Relaxed structures: F-43m ZnS(111)B on P-3m1 Nd2O3(0001)

4 cells of ZnS(111)B on 4 of Nd2O3(0001), with [1-10] along [11-20]; the film is strained by +1.1% and +1.1% in the plane and −0.7% along its normal. The learned potential PET-MAD placed the film on the substrate, for up to three pairs of terminations. DFT then relaxed up to 6 Å on each side of the interface, with the rest of the substrate held and the rest of the film rigid, and the same atoms of each slab alone.

The interface (32 Nd, 48 O, 32 S and 32 Zn atoms), relaxed in r2SCAN+rVV10:
144
Lattice="7.6823 0 0 -3.8412 6.6531 0 0 0 60.48" pbc="T T F"
O 0 2.216 6.645
O 3.841 2.216 6.645
O -1.921 5.543 6.645
O 1.92 5.543 6.645
Nd 1.919 1.106 7.327
Nd 5.76 1.106 7.327
Nd -0.001 4.432 7.327
Nd 3.84 4.432 7.327
O 0.003 0.006 8.896
O 3.845 0.006 8.896
O -1.917 3.333 8.896
O 1.924 3.333 8.896
Nd -0.002 2.217 10.429
Nd 3.839 2.217 10.429
Nd -1.923 5.543 10.429
Nd 1.919 5.543 10.429
O 1.922 1.11 11.123
O 5.764 1.11 11.123
O 0.002 4.436 11.123
O 3.843 4.436 11.123
O 0 2.218 12.934
O 3.841 2.218 12.934
O -1.921 5.544 12.934
O 1.921 5.544 12.934
Nd 1.921 1.109 13.577
Nd 5.762 1.109 13.577
Nd 0 4.435 13.577
Nd 3.841 4.435 13.577
O 0 0 15.054
O 3.841 0 15.054
O -1.921 3.327 15.054
O 1.921 3.327 15.054
Nd 0 2.218 16.531
Nd 3.841 2.218 16.531
Nd -1.921 5.544 16.531
Nd 1.921 5.544 16.531
O 1.921 1.109 17.174
O 5.762 1.109 17.174
O 0 4.435 17.174
O 3.841 4.435 17.174
O 0 2.218 18.918
O 3.841 2.218 18.918
O -1.921 5.544 18.918
O 1.921 5.544 18.918
Nd 1.921 1.109 19.56
Nd 5.762 1.109 19.56
Nd 0 4.435 19.56
Nd 3.841 4.435 19.56
O 0 0 21.038
O 3.841 0 21.038
O -1.921 3.327 21.038
O 1.921 3.327 21.038
Nd 0 2.218 22.515
Nd 3.841 2.218 22.515
Nd -1.921 5.544 22.515
Nd 1.921 5.544 22.515
O 1.921 1.109 23.157
O 5.762 1.109 23.157
O 0 4.435 23.157
O 3.841 4.435 23.157
O -0.014 2.226 24.909
O 3.855 2.226 24.908
O -1.921 5.529 24.908
O 1.92 5.545 24.914
Nd 1.921 1.109 25.55
Nd 5.761 1.101 25.551
Nd 0.007 4.44 25.551
Nd 3.834 4.44 25.551
O 0.05 0.029 27.023
O 3.792 0.03 27.023
O 1.921 3.27 27.023
O -1.921 3.328 27.052
Nd -0.046 2.245 28.49
Nd 3.887 2.245 28.49
Nd -1.921 5.492 28.49
Nd 1.921 5.545 28.634
O 5.762 1.125 29.085
O -0.013 4.429 29.085
O 3.854 4.429 29.087
O 1.92 1.11 29.192
Zn 1.92 1.112 31.05
S 1.92 5.547 31.78
S 0.026 2.205 31.884
S 3.814 2.205 31.885
S -1.921 5.578 31.885
Zn -1.921 3.33 32.609
Zn 1.92 3.457 32.713
Zn 0.11 6.592 32.713
Zn 3.73 6.592 32.713
S 3.846 0.001 35.027
S 7.676 0.001 35.027
S -1.921 3.33 34.952
S 1.92 3.337 35.027
Zn 1.92 1.113 35.747
Zn 5.761 1.121 35.756
Zn -0.008 4.435 35.756
Zn 3.847 4.435 35.756
S 1.92 1.113 38.084
S 5.761 1.113 38.084
S -0.001 4.439 38.084
S 3.84 4.439 38.084
Zn -0.001 2.22 38.834
Zn 3.84 2.22 38.834
Zn -1.922 5.547 38.834
Zn 1.92 5.547 38.834
S -0.001 2.221 41.163
S 3.84 2.221 41.163
S -1.922 5.548 41.163
S 1.92 5.548 41.163
Zn -0.001 0.003 41.914
Zn 3.84 0.003 41.914
Zn -1.922 3.329 41.914
Zn 1.92 3.329 41.914
S -0.001 0.004 44.243
S 3.84 0.004 44.243
S -1.922 3.33 44.243
S 1.92 3.33 44.243
Zn 1.92 1.112 44.994
Zn 5.761 1.112 44.994
Zn -0.001 4.438 44.994
Zn 3.84 4.438 44.994
S 1.92 1.113 47.323
S 5.761 1.113 47.323
S -0.001 4.439 47.323
S 3.84 4.439 47.323
Zn -0.001 2.22 48.074
Zn 3.84 2.22 48.074
Zn -1.922 5.547 48.074
Zn 1.92 5.547 48.074
S -0.002 2.222 50.408
S 3.838 2.228 50.395
S -1.927 5.547 50.396
S 1.921 5.548 50.395
Zn 3.838 0.007 51.1
Zn 1.93 3.34 51.196
Zn 5.748 3.339 51.197
Zn 3.839 6.643 51.198
S 3.835 0.009 53.482
S 2.032 3.403 53.519
S 5.637 3.404 53.52
S 3.834 6.526 53.522
Zn 1.799 1.184 53.614
Zn 5.869 1.185 53.613
Zn -0.007 4.312 53.613

The strained slab of F-43m ZnS(111)B alone (32 S and 32 Zn atoms), relaxed in r2SCAN+rVV10:
64
Lattice="7.6823 0 0 -3.8412 6.6531 0 0 0 35.84" pbc="T T F"
Zn 1.916 1.121 6.669
S 0.063 2.191 7.44
S 3.77 2.191 7.439
S -1.924 5.634 7.439
S 1.917 5.556 7.354
Zn -1.926 3.339 8.06
Zn 1.916 3.501 8.317
Zn 0.137 6.584 8.316
Zn 3.697 6.584 8.317
S -1.924 3.337 10.436
S 3.842 0.008 10.616
S 7.676 0.008 10.616
S 1.917 3.341 10.616
Zn 1.918 1.119 11.317
Zn 5.759 1.141 11.315
Zn -0.022 4.435 11.315
Zn 3.857 4.434 11.315
S 1.918 1.117 13.645
S 5.759 1.117 13.645
S -0.003 4.443 13.645
S 3.838 4.443 13.645
Zn -0.003 2.225 14.395
Zn 3.838 2.225 14.395
Zn -1.923 5.551 14.395
Zn 1.918 5.551 14.395
S -0.003 2.225 16.725
S 3.838 2.225 16.725
S -1.923 5.552 16.725
S 1.918 5.552 16.725
Zn -0.003 0.007 17.475
Zn 3.838 0.007 17.475
Zn -1.923 3.334 17.475
Zn 1.918 3.334 17.475
S -0.003 0.008 19.805
S 3.838 0.008 19.805
S -1.923 3.334 19.805
S 1.918 3.334 19.805
Zn 1.918 1.116 20.555
Zn 5.759 1.116 20.555
Zn -0.003 4.442 20.555
Zn 3.838 4.442 20.555
S 1.918 1.117 22.884
S 5.759 1.117 22.884
S -0.003 4.443 22.884
S 3.838 4.443 22.884
Zn -0.003 2.225 23.635
Zn 3.838 2.225 23.635
Zn -1.923 5.551 23.635
Zn 1.918 5.551 23.635
S -0.004 2.226 25.969
S 3.837 2.232 25.956
S -1.929 5.551 25.957
S 1.919 5.552 25.956
Zn 3.837 0.011 26.661
Zn 1.928 3.344 26.757
Zn 5.746 3.343 26.758
Zn 3.837 6.648 26.759
S 3.833 0.013 29.043
S 2.03 3.407 29.08
S 5.635 3.408 29.081
S 3.832 6.53 29.083
Zn 1.797 1.188 29.175
Zn 5.867 1.189 29.174
Zn -0.009 4.316 29.174

The interface (32 Nd, 48 O, 32 S and 32 Zn atoms), relaxed in r2SCAN+rVV10:
144
Lattice="7.6823 0 0 -3.8412 6.6531 0 0 0 64" pbc="T T F"
O 0 2.216 7.2
O 3.841 2.216 7.2
O -1.921 5.543 7.2
O 1.92 5.543 7.2
Nd 1.919 1.106 7.883
Nd 5.76 1.106 7.883
Nd -0.001 4.432 7.883
Nd 3.84 4.432 7.883
O 0.003 0.006 9.451
O 3.845 0.006 9.451
O -1.917 3.333 9.451
O 1.924 3.333 9.451
Nd -0.002 2.217 10.984
Nd 3.839 2.217 10.984
Nd -1.923 5.543 10.984
Nd 1.919 5.543 10.984
O 1.922 1.11 11.679
O 5.764 1.11 11.679
O 0.002 4.436 11.679
O 3.843 4.436 11.679
O 0 2.218 13.49
O 3.841 2.218 13.49
O -1.921 5.544 13.49
O 1.921 5.544 13.49
Nd 1.921 1.109 14.132
Nd 5.762 1.109 14.132
Nd 0 4.435 14.132
Nd 3.841 4.435 14.132
O 0 0 15.609
O 3.841 0 15.609
O -1.921 3.327 15.609
O 1.921 3.327 15.609
Nd 0 2.218 17.087
Nd 3.841 2.218 17.087
Nd -1.921 5.544 17.087
Nd 1.921 5.544 17.087
O 1.921 1.109 17.729
O 5.762 1.109 17.729
O 0 4.435 17.729
O 3.841 4.435 17.729
O 0 2.218 19.473
O 3.841 2.218 19.473
O -1.921 5.544 19.473
O 1.921 5.544 19.473
Nd 1.921 1.109 20.116
Nd 5.762 1.109 20.116
Nd 0 4.435 20.116
Nd 3.841 4.435 20.116
O 0 0 21.593
O 3.841 0 21.593
O -1.921 3.327 21.593
O 1.921 3.327 21.593
Nd 0 2.218 23.07
Nd 3.841 2.218 23.07
Nd -1.921 5.544 23.07
Nd 1.921 5.544 23.07
O 1.921 1.109 23.713
O 5.762 1.109 23.713
O 0 4.435 23.713
O 3.841 4.435 23.713
O 0 2.218 25.45
O 3.841 2.22 25.465
O -1.922 5.544 25.465
O 1.922 5.543 25.464
Nd 1.917 1.111 26.104
Nd 5.765 1.11 26.104
Nd 0 4.432 26.104
Nd 3.841 4.436 26.126
O -0.002 0.032 27.572
O -1.892 3.311 27.573
O 1.892 3.312 27.572
O 0.001 6.652 27.627
Nd -0.001 2.218 29.019
Nd 3.841 2.205 29.117
Nd -1.909 5.551 29.117
Nd 1.908 5.551 29.118
O 3.84 4.436 29.636
O 1.889 1.127 29.769
O 5.792 1.128 29.775
O -0.001 4.399 29.776
S 3.836 2.298 32.188
S -1.993 5.508 32.188
S 1.984 5.508 32.189
Zn 2.278 0.902 32.971
Zn 5.395 0.902 32.968
Zn -0.005 4.856 32.967
Zn 3.837 4.438 33.052
S 1.897 1.122 35.266
S 5.775 1.122 35.264
S -0.005 4.416 35.264
S 3.837 4.438 35.367
Zn 3.836 0.002 36.046
Zn 1.919 3.332 36.044
Zn 5.753 3.331 36.044
Zn 3.836 6.651 36.044
S 3.835 0.002 38.369
S 7.677 0.002 38.369
S 1.915 3.329 38.369
S 5.756 3.329 38.369
Zn -0.005 2.22 39.12
Zn 3.836 2.22 39.12
Zn -1.926 5.546 39.12
Zn 1.915 5.546 39.12
S -0.006 2.22 41.449
S 3.835 2.22 41.449
S -1.927 5.546 41.449
S 1.915 5.546 41.449
Zn 1.915 1.111 42.2
Zn 5.757 1.111 42.2
Zn -0.005 4.437 42.2
Zn 3.836 4.437 42.2
S 1.915 1.111 44.529
S 5.756 1.111 44.529
S -0.006 4.438 44.529
S 3.835 4.438 44.529
Zn 3.836 0.002 45.279
Zn 7.677 0.002 45.279
Zn 1.915 3.328 45.279
Zn 5.757 3.328 45.279
S 3.835 0.002 47.609
S 7.677 0.002 47.609
S 1.915 3.329 47.609
S 5.756 3.329 47.609
Zn -0.005 2.22 48.359
Zn 3.836 2.22 48.359
Zn -1.926 5.546 48.359
Zn 1.915 5.546 48.359
S 3.826 2.216 50.658
S -0.043 2.29 50.691
S -1.887 5.481 50.691
S 1.916 5.546 50.715
Zn 1.873 1.088 51.251
Zn 5.742 1.124 51.416
Zn 3.839 4.42 51.415
Zn 0.051 4.471 51.671
S 1.821 1.061 53.513
S 5.688 1.119 53.769
S 3.81 4.377 53.767
Zn 3.779 6.623 53.874
S 0.127 4.514 54.103
Zn -1.844 3.375 54.158
Zn 3.631 0.297 54.84
Zn 2.074 3.01 54.837
S 3.204 1.858 56.416

The strained slab of F-43m ZnS(111)B alone (32 S and 32 Zn atoms), relaxed in r2SCAN+rVV10:
64
Lattice="7.6823 0 0 -3.8412 6.6531 0 0 0 38.4" pbc="T T F"
S 3.84 2.267 7.037
S -1.96 5.528 7.037
S 1.956 5.527 7.037
Zn 3.839 4.441 7.904
Zn 2.334 0.875 7.954
Zn 5.346 0.875 7.955
Zn -0.002 4.917 7.955
S 1.905 1.119 10.219
S 5.779 1.119 10.219
S 0 4.416 10.219
S 3.842 4.436 10.249
Zn 3.842 0.001 10.993
Zn 1.94 3.338 10.974
Zn 5.743 3.338 10.974
Zn 3.842 6.632 10.974
S -1.916 3.321 13.307
S 1.925 3.321 13.307
S -3.836 6.648 13.307
S 0.005 6.648 13.307
Zn 0.006 2.212 14.057
Zn 3.847 2.212 14.057
Zn -1.915 5.538 14.057
Zn 1.926 5.538 14.057
S 0.005 2.212 16.387
S 3.846 2.212 16.387
S -1.916 5.539 16.387
S 1.925 5.539 16.387
Zn 1.926 1.103 17.137
Zn 5.767 1.103 17.137
Zn 0.005 4.43 17.137
Zn 3.847 4.43 17.137
S 1.925 1.103 19.466
S 5.766 1.103 19.466
S 0.005 4.43 19.466
S 3.846 4.43 19.466
Zn -1.915 3.321 20.217
Zn 1.926 3.321 20.217
Zn -3.836 6.647 20.217
Zn 0.006 6.647 20.217
S -1.916 3.321 22.546
S 1.925 3.321 22.546
S -3.836 6.648 22.546
S 0.005 6.648 22.546
Zn 0.006 2.212 23.297
Zn 3.847 2.212 23.297
Zn -1.915 5.538 23.297
Zn 1.926 5.538 23.297
S 3.836 2.209 25.596
S -0.032 2.283 25.629
S -1.876 5.473 25.629
S 1.926 5.539 25.653
Zn 1.883 1.081 26.189
Zn 5.753 1.116 26.353
Zn 3.849 4.412 26.352
Zn 0.061 4.464 26.609
S 1.832 1.054 28.45
S 5.698 1.111 28.706
S 3.821 4.37 28.705
Zn 3.789 6.616 28.811
S 0.138 4.507 29.041
Zn -1.833 3.368 29.095
Zn 3.641 0.289 29.777
Zn 2.084 3.002 29.774
S 3.215 1.851 31.354
